Relaxed structures: Al3Sc(111) on Nb-ended Nb2AlC(0001) (211 MAX structure)

The metal film is strained to fit the substrate, and the learned potential PET-MAD placed it. DFT then relaxed the substrate's upper half and the film's two nearest planes, with the rest of the film rigid.

The substrate's slab alone (26 Al, 26 C and 52 Nb atoms), relaxed in r2SCAN+rVV10:
104
Lattice="-10.8464 2.6838 0 -7.7474 -8.0513 0 0 0 32.3393" pbc="T T F"
Al -13.945 -6.262 5.5
Al -10.846 -6.262 5.5
Al -7.747 -6.262 5.5
Al -15.495 -3.578 5.5
Al -12.396 -3.578 5.5
Al -9.297 -3.578 5.5
Al -6.198 -3.578 5.5
Al -13.945 -0.894 5.5
Al -10.846 -0.894 5.5
Al -7.747 -0.894 5.5
Al -4.648 -0.894 5.5
Al -1.549 -0.894 5.5
Al -9.297 1.789 5.5
Nb -9.294 -7.156 7.708
Nb -17.042 -4.472 7.708
Nb -13.943 -4.472 7.708
Nb -10.844 -4.472 7.708
Nb -7.745 -4.472 7.708
Nb -4.646 -4.472 7.708
Nb -12.393 -1.788 7.708
Nb -9.294 -1.788 7.708
Nb -6.195 -1.788 7.708
Nb -3.096 -1.788 7.708
Nb -10.844 0.896 7.708
Nb -7.745 0.896 7.708
Nb -4.646 0.896 7.708
C -15.494 -5.367 8.96
C -12.395 -5.367 8.96
C -9.296 -5.367 8.96
C -6.197 -5.367 8.96
C -13.944 -2.683 8.96
C -10.845 -2.683 8.96
C -7.746 -2.683 8.96
C -4.647 -2.683 8.96
C -12.395 0 8.96
C -9.296 0 8.96
C -6.197 0 8.96
C -3.098 0 8.96
C 0.001 0 8.96
Nb -13.945 -6.262 10.206
Nb -10.846 -6.262 10.206
Nb -7.747 -6.262 10.206
Nb -15.495 -3.578 10.206
Nb -12.396 -3.578 10.206
Nb -9.297 -3.578 10.206
Nb -6.198 -3.578 10.206
Nb -13.945 -0.895 10.206
Nb -10.846 -0.895 10.206
Nb -7.747 -0.895 10.206
Nb -4.648 -0.895 10.206
Nb -1.55 -0.895 10.206
Nb -9.297 1.789 10.206
Al -9.297 -7.157 12.439
Al -17.044 -4.473 12.439
Al -13.945 -4.473 12.439
Al -10.846 -4.473 12.439
Al -7.747 -4.473 12.439
Al -4.648 -4.473 12.439
Al -12.396 -1.789 12.439
Al -9.297 -1.789 12.439
Al -6.198 -1.789 12.439
Al -3.099 -1.789 12.439
Al -10.846 0.895 12.439
Al -7.747 0.895 12.439
Al -4.648 0.895 12.439
Nb -13.945 -6.264 14.69
Nb -10.846 -6.264 14.69
Nb -7.747 -6.264 14.69
Nb -15.494 -3.58 14.69
Nb -12.395 -3.58 14.69
Nb -9.296 -3.58 14.69
Nb -6.197 -3.58 14.69
Nb -13.945 -0.896 14.69
Nb -10.846 -0.896 14.69
Nb -7.747 -0.896 14.69
Nb -4.648 -0.896 14.69
Nb -1.549 -0.896 14.69
Nb -9.296 1.787 14.69
C -15.494 -5.369 15.952
C -12.395 -5.369 15.952
C -9.296 -5.369 15.952
C -6.197 -5.369 15.952
C -13.944 -2.686 15.952
C -10.845 -2.686 15.952
C -7.746 -2.686 15.952
C -4.647 -2.686 15.952
C -12.395 -0.002 15.952
C -9.296 -0.002 15.952
C -6.197 -0.002 15.952
C -3.098 -0.002 15.952
C -10.845 2.682 15.952
Nb -9.296 -7.159 17.129
Nb -17.043 -4.475 17.129
Nb -13.944 -4.475 17.129
Nb -10.845 -4.475 17.129
Nb -7.746 -4.475 17.129
Nb -4.647 -4.475 17.129
Nb -12.394 -1.791 17.129
Nb -9.296 -1.791 17.129
Nb -6.197 -1.791 17.129
Nb -3.098 -1.791 17.129
Nb -10.845 0.893 17.129
Nb -7.746 0.893 17.129
Nb -4.647 0.893 17.129

The strained film alone (48 Al and 16 Sc atoms), relaxed in r2SCAN+rVV10:
64
Lattice="-10.8464 2.6838 0 -7.7474 -8.0513 0 0 0 32.3393" pbc="T T F"
Al -9.658 -7.256 19.185
Al -12.35 -6.59 19.184
Al -15.081 -5.914 19.185
Al -17.773 -5.248 19.184
Al -7.706 -5.229 19.185
Al -13.13 -3.887 19.185
Al -5.784 -3.23 19.185
Al -8.476 -2.564 19.184
Al -11.207 -1.889 19.185
Al -13.899 -1.222 19.184
Al -3.833 -1.203 19.185
Al -9.256 0.139 19.185
Sc -10.421 -4.569 19.391
Sc -15.844 -3.227 19.391
Sc -6.547 -0.543 19.391
Sc -11.97 0.798 19.391
Sc -8.097 -6.806 21.742
Al -10.815 -6.162 21.686
Sc -13.52 -5.464 21.742
Al -16.238 -4.82 21.686
Al -6.18 -4.774 21.686
Al -8.845 -4.115 21.687
Al -11.603 -3.433 21.686
Al -14.268 -2.773 21.687
Sc -4.223 -2.78 21.742
Al -6.941 -2.136 21.686
Sc -9.646 -1.438 21.742
Al -12.364 -0.795 21.686
Al -2.306 -0.749 21.686
Al -4.972 -0.089 21.687
Al -7.729 0.593 21.686
Al -10.395 1.253 21.687
Al -6.548 -6.358 24.111
Al -9.26 -5.687 24.111
Al -11.971 -5.016 24.111
Al -14.683 -4.345 24.111
Al -4.611 -4.345 24.111
Sc -7.323 -3.674 24.111
Al -10.035 -3.003 24.111
Sc -12.746 -2.332 24.111
Al -2.675 -2.332 24.111
Al -5.386 -1.661 24.111
Al -8.098 -0.99 24.111
Al -10.809 -0.319 24.111
Al -0.738 -0.319 24.111
Sc -3.449 0.352 24.111
Al -6.161 1.023 24.111
Sc -8.872 1.693 24.111
Al -9.647 -7.252 26.466
Al -12.359 -6.581 26.466
Al -15.07 -5.911 26.466
Al -17.782 -5.24 26.466
Al -7.71 -5.24 26.466
Sc -10.422 -4.569 26.466
Al -13.133 -3.898 26.466
Sc -15.845 -3.227 26.466
Al -5.773 -3.227 26.466
Al -8.485 -2.556 26.466
Al -11.197 -1.885 26.466
Al -13.908 -1.214 26.466
Al -3.837 -1.214 26.466
Sc -6.548 -0.543 26.466
Al -9.26 0.128 26.466
Sc -11.971 0.799 26.466
